Relaxed structures: Fm-3m PbSe(100) on Fm-3m SnTe(100)

1 cell of PbSe(100) on 1 of SnTe(100), with [01-1] along [011]; the film is strained by +3.1% and +3.1% in the plane and −0.8% along its normal. The learned potential PET-MAD placed the film on the substrate, for up to three pairs of terminations. DFT then relaxed up to 6 Å on each side of the interface, with the rest of the substrate held and the rest of the film rigid, and the same atoms of each slab alone.

The interface (8 Pb, 8 Se, 7 Sn and 7 Te atoms), relaxed in r2SCAN+rVV10:
30
Lattice="4.4811 0 0 0 4.4811 0 0 0 57.6" pbc="T T F"
Te 2.231 2.232 7.058
Sn 0 0.02 7.162
Sn 2.232 2.244 10.08
Te 4.465 4.472 10.146
Sn 0 0 13.38
Te 2.24 2.24 13.38
Te 0 0 16.548
Sn 2.24 2.24 16.548
Sn 0 0 19.717
Te 2.24 2.24 19.717
Te 0.006 0.002 22.901
Sn 2.224 2.25 22.859
Te 2.259 2.239 26.004
Sn 4.461 0.004 26.101
Se 0.003 4.474 29.126
Pb 2.128 2.306 29.196
Pb 4.379 0.036 32.202
Se 2.248 2.244 32.233
Se 4.447 0.02 35.271
Pb 2.206 2.261 35.271
Pb 4.447 0.02 38.32
Se 2.206 2.261 38.32
Se 4.447 0.02 41.37
Pb 2.206 2.261 41.37
Pb 4.447 0.02 44.419
Se 2.206 2.261 44.419
Se 4.434 0.004 47.633
Pb 2.203 2.257 47.657
Pb 4.442 0.032 50.473
Se 2.197 2.24 50.515

The strained slab of Fm-3m PbSe(100) alone (8 Pb and 8 Se atoms), relaxed in r2SCAN+rVV10:
16
Lattice="4.4811 0 0 0 4.4811 0 0 0 34.56" pbc="T T F"
Se 0.079 4.474 6.634
Pb 2.058 2.282 6.684
Pb 4.42 0.022 9.52
Se 2.266 2.241 9.535
Se 4.421 0.025 12.704
Pb 2.181 2.266 12.704
Pb 4.421 0.025 15.754
Se 2.181 2.266 15.754
Se 4.421 0.025 18.803
Pb 2.181 2.266 18.803
Pb 4.421 0.025 21.853
Se 2.181 2.266 21.853
Se 4.409 0.01 25.067
Pb 2.178 2.263 25.09
Pb 4.417 0.038 27.907
Se 2.172 2.245 27.949
